Relaxed surfaces of Ba3Bi2O (Cmcm)

Miller indices refer to the conventional cell with roughly a = 4.2 Å, b = 27.5 Å, c = 7.8 Å. A slab's termination, or an adsorbate's site, needn't be the most stable one. Unless it was free, the lattice is the bulk crystal's, which may come from another functional.

A (130) slab (18 Ba, 12 Bi and 6 O atoms), relaxed in r2SCAN+rVV10 with the first 15 atoms held:
36
Lattice="7.6755 0 0 0 14.8735 0 0 0 26.6649" pbc="T T F"
O 1.919 2.804 11.389
Bi 5.757 13.167 11.588
Bi 1.919 13.291 11.644
O 5.757 8.781 11.843
Ba 0.036 10.124 12.442
Ba 3.801 10.124 12.442
Ba 5.757 6.513 13.043
Bi 1.919 7.094 13.302
Bi 5.757 2.846 13.618
Ba 1.919 3.427 13.877
Ba 3.874 14.689 14.478
Ba 7.639 14.689 14.478
O 1.919 1.159 15.077
Bi 5.757 11.522 15.276
Bi 1.919 11.647 15.332
O 5.757 10.075 8.441
Ba 0.043 11.311 8.625
Ba 3.795 11.311 8.625
Bi 5.757 14.234 8.634
Bi 1.919 14.371 8.649
Ba 5.757 7.881 9.472
Bi 1.919 8.468 9.918
Ba 1.919 4.986 10.251
Bi 5.757 4.316 10.455
Ba 3.887 1.459 10.809
Ba 7.626 1.459 10.809
O 5.757 7.103 15.665
Ba 0.031 8.464 16.13
Ba 3.806 8.464 16.13
Ba 5.757 4.767 16.652
Bi 1.919 5.586 16.727
Bi 5.757 1.163 17.281
Ba 1.919 1.805 17.523
Ba 3.864 13.083 18.06
Ba 7.649 13.083 18.06
O 1.919 14.304 18.31

A (110) slab (18 Ba, 12 Bi and 6 O atoms), relaxed in r2SCAN+rVV10 with the first 13 atoms held:
36
Lattice="7.6755 0 0 0 13.7335 0 0 0 28.6091" pbc="T T F"
Bi 1.919 8.277 11.988
Bi 5.757 13.072 12.701
Bi 1.919 13.207 12.721
Bi 5.757 4.27 13.433
Ba 1.919 4.898 13.527
O 5.757 8.916 14.124
Ba 0.036 10.371 14.34
Ba 3.801 10.371 14.34
Ba 3.874 1.582 15.075
Ba 7.639 1.582 15.075
O 1.919 3.037 15.291
Ba 5.757 7.054 15.889
Bi 1.919 7.683 15.982
Ba 5.757 8.039 8.202
Bi 1.919 8.745 8.587
Ba 1.919 5.424 9.594
Bi 5.757 4.793 9.735
O 5.757 9.529 10.097
Ba 0.019 11.016 10.404
Ba 3.819 11.016 10.404
Ba 3.889 2.133 11.118
Ba 7.624 2.133 11.118
O 1.919 3.552 11.258
Ba 5.757 7.645 11.992
Bi 5.757 3.734 17.118
Bi 5.757 12.488 17.07
Bi 1.919 12.603 17.09
Ba 1.919 4.41 17.44
O 5.757 8.474 17.878
Ba 0.042 9.542 18.468
Ba 3.796 9.542 18.468
O 1.919 2.605 19.087
Ba 3.877 1.352 19.214
Ba 7.636 1.352 19.214
Bi 5.757 12.088 20.125
Bi 1.919 12.211 20.143

A (131) slab (24 Ba, 16 Bi and 8 O atoms), relaxed in r2SCAN+rVV10 with the first 24 atoms held:
48
Lattice="8.6729 0 0 2.8202 14.6037 0 0 0 27.7202" pbc="T T F"
Bi 4.518 9.702 11.224
Bi 6.975 0.264 11.342
Ba 7.125 12.285 11.265
Ba 0.908 2.987 11.438
O 8.855 10.583 11.572
Ba 3.578 6.149 11.743
Ba 7.915 8.455 12.653
O 2.638 4.021 12.824
Ba 10.585 11.617 12.958
Ba 4.369 2.319 13.131
Bi 4.518 14.339 13.054
Bi 6.975 4.901 13.172
Bi 2.638 8.39 14.549
Ba 5.244 10.973 14.589
Bi 7.915 13.556 14.666
Ba 7.701 1.675 14.762
O 6.975 9.271 14.896
Ba 1.698 4.837 15.067
Ba 6.035 7.143 15.977
O 0.758 2.709 16.149
Ba 8.705 10.305 16.283
Bi 2.638 13.027 16.378
Ba 2.488 1.007 16.455
Bi 5.095 3.59 16.496
Ba 8.702 13.558 7.809
Ba 2.493 4.438 8.066
Bi 6.244 10.716 8.299
Bi 8.797 1.421 8.393
O 10.237 12.019 8.524
Ba 5.778 7.391 8.679
O 4.418 5.353 9.247
Bi 3.211 1.176 9.345
Ba 9.713 9.788 9.325
Ba 3.677 12.812 9.368
Ba 6.176 3.59 9.759
Bi 8.821 6.168 9.915
Bi 9.465 7.124 17.805
Ba 3.437 9.702 17.961
Ba 5.936 0.48 18.352
Ba 8.573 3.504 18.395
Bi 6.402 12.116 18.375
O 5.195 7.939 18.473
Ba 3.835 5.901 19.042
O 8.049 1.272 19.197
Bi 9.489 11.871 19.327
Bi 3.369 2.575 19.421
Ba 7.12 8.854 19.654
Ba 3.732 14.338 19.912

A (151) slab (24 Ba, 16 Bi and 8 O atoms), relaxed in r2SCAN+rVV10 with the first 14 atoms held:
48
Lattice="8.6729 0 0 -3.9725 16.259 0 0 0 27.6279" pbc="T T F"
Ba 4.668 7.007 12.187
Ba 2.852 0.848 12.455
Bi 5.459 3.494 13.105
Ba -1.334 10.039 13.133
Bi -0.394 13.624 13.352
Ba -0.544 6.006 13.709
O 6.399 7.736 13.756
O 3.942 14.415 13.872
Ba 2.212 16.144 13.919
Bi 2.062 8.526 14.276
Bi 0.182 2.398 14.523
Ba 3.002 12.111 14.495
Ba 2.788 5.043 15.173
Ba -3 15.143 15.441
Ba 1.421 4.097 7.663
O 2.605 2.149 8.018
Ba -1.807 16.03 8.591
Bi -2.971 12.365 8.726
Bi 4.111 6.127 8.823
Ba -2.127 9.092 9.083
Ba 4.715 2.715 9.192
Bi 7.212 5.554 9.62
Ba 0.522 12.232 10.24
Bi 1.577 15.767 10.281
O -0.321 9.826 10.636
Ba 1.523 8.263 10.686
O 1.161 0.318 10.775
Ba -0.506 2.151 10.979
Bi 4.136 10.793 11.01
Bi 2.3 4.622 11.129
Ba 4.768 14.312 11.48
Ba 5.573 7.838 16.148
Bi 3.341 1.269 16.499
Ba 6.146 3.74 16.649
Bi -2.468 11.357 16.618
O 4.479 5.573 16.853
Ba 0.145 13.887 16.941
O 1.989 12.325 16.992
Bi 0.091 6.383 17.347
Ba 1.146 9.919 17.388
Bi 7.101 0.338 18.007
Ba 0.926 3.176 18.435
Ba 3.795 13.058 18.545
Bi -2.443 16.024 18.805
Bi 4.639 9.785 18.902
Ba 3.475 6.121 19.037
O 3.035 3.742 19.61
Ba 4.22 1.794 19.965
